Relaxed structures: BeAg2SnS4

In BeAg2SnS4, every Sn atom was replaced by Ti or Ge. Each began in the structure of BeAg2SnS4, and the atoms and the lattice relaxed within its symmetry.

BeAg2SnS4 (I-42m), relaxed in LDA (our DFT code):
{"group": "I-42m", "cell": {"a": 5.2, "c": 11.759}, "sites": [["Ag", "4d", 0, 0.5, 0.25], ["Be", "2a", 0, 0, 0], ["S", "8i", 0.2231, 0.2231, 0.8884], ["Sn", "2b", 0, 0, 0.5]]}

BeAg2SnS4 (I-42m), relaxed in MS1 (VASP):
{"group": "I-42m", "cell": {"a": 5.279, "c": 12.237}, "sites": [["Ag", "4d", 0, 0.5, 0.25], ["Be", "2a", 0, 0, 0], ["S", "8i", 0.2253, 0.2253, 0.8919], ["Sn", "2b", 0, 0, 0.5]]}

BeAg2TiS4 (I-42m), relaxed in PBEsol (VASP):
{"group": "I-42m", "cell": {"a": 5.265, "c": 11.26}, "sites": [["Ag", "4d", 0, 0.5, 0.25], ["Be", "2a", 0, 0, 0], ["S", "8i", 0.2371, 0.2371, 0.8954], ["Ti", "2b", 0, 0, 0.5]]}

BeAg2TiS4 (I-42m), relaxed in LDA (our DFT code):
{"group": "I-42m", "cell": {"a": 5.233, "c": 11.04}, "sites": [["Ag", "4d", 0, 0.5, 0.25], ["Be", "2a", 0, 0, 0], ["S", "8i", 0.2366, 0.2366, 0.8949], ["Ti", "2b", 0, 0, 0.5]]}

BeAg2TiS4 (I-42m), relaxed in MS1 (VASP):
{"group": "I-42m", "cell": {"a": 5.301, "c": 11.595}, "sites": [["Ag", "4d", 0, 0.5, 0.25], ["Be", "2a", 0, 0, 0], ["S", "8i", 0.2369, 0.2369, 0.8968], ["Ti", "2b", 0, 0, 0.5]]}

BeAg2GeS4 (I-42m), relaxed in HSE06 (our DFT code):
{"group": "I-42m", "cell": {"a": 5.074, "c": 12.333}, "sites": [["Ag", "4d", 0, 0.5, 0.25], ["Be", "2a", 0, 0, 0], ["Ge", "2b", 0, 0, 0.5], ["S", "8i", 0.2415, 0.2415, 0.8981]]}

BeAg2GeS4 (I-42m), relaxed in LDA (our DFT code):
{"group": "I-42m", "cell": {"a": 5.014, "c": 11.843}, "sites": [["Ag", "4d", 0, 0.5, 0.25], ["Be", "2a", 0, 0, 0], ["Ge", "2b", 0, 0, 0.5], ["S", "8i", 0.2387, 0.2387, 0.894]]}

BeAg2GeS4 (I-42m), relaxed in MS1 (VASP):
{"group": "I-42m", "cell": {"a": 5.079, "c": 12.327}, "sites": [["Ag", "4d", 0, 0.5, 0.25], ["Be", "2a", 0, 0, 0], ["Ge", "2b", 0, 0, 0.5], ["S", "8i", 0.2414, 0.2414, 0.8973]]}

BeAg2GeS4 (I-42m), held on the lattice of BeAg2SnS4, relaxed in HSE06 (our DFT code):
{"group": "I-42m", "cell": {"a": 5.253, "c": 12.306}, "sites": [["Ag", "4d", 0, 0.5, 0.25], ["Be", "2a", 0, 0, 0], ["Ge", "2b", 0, 0, 0.5], ["S", "8i", 0.2444, 0.2444, 0.8987]]}

BeAg2GeS4 (I-42m), held on the lattice of BeAg2SnS4, relaxed in LDA (our DFT code):
{"group": "I-42m", "cell": {"a": 5.2, "c": 11.759}, "sites": [["Ag", "4d", 0, 0.5, 0.25], ["Be", "2a", 0, 0, 0], ["Ge", "2b", 0, 0, 0.5], ["S", "8i", 0.2414, 0.2414, 0.8938]]}

BeAg2GeS4 (I-42m), held on the lattice of BeAg2SnS4, relaxed in MS1 (VASP):
{"group": "I-42m", "cell": {"a": 5.279, "c": 12.237}, "sites": [["Ag", "4d", 0, 0.5, 0.25], ["Be", "2a", 0, 0, 0], ["Ge", "2b", 0, 0, 0.5], ["S", "8i", 0.2439, 0.2439, 0.8976]]}
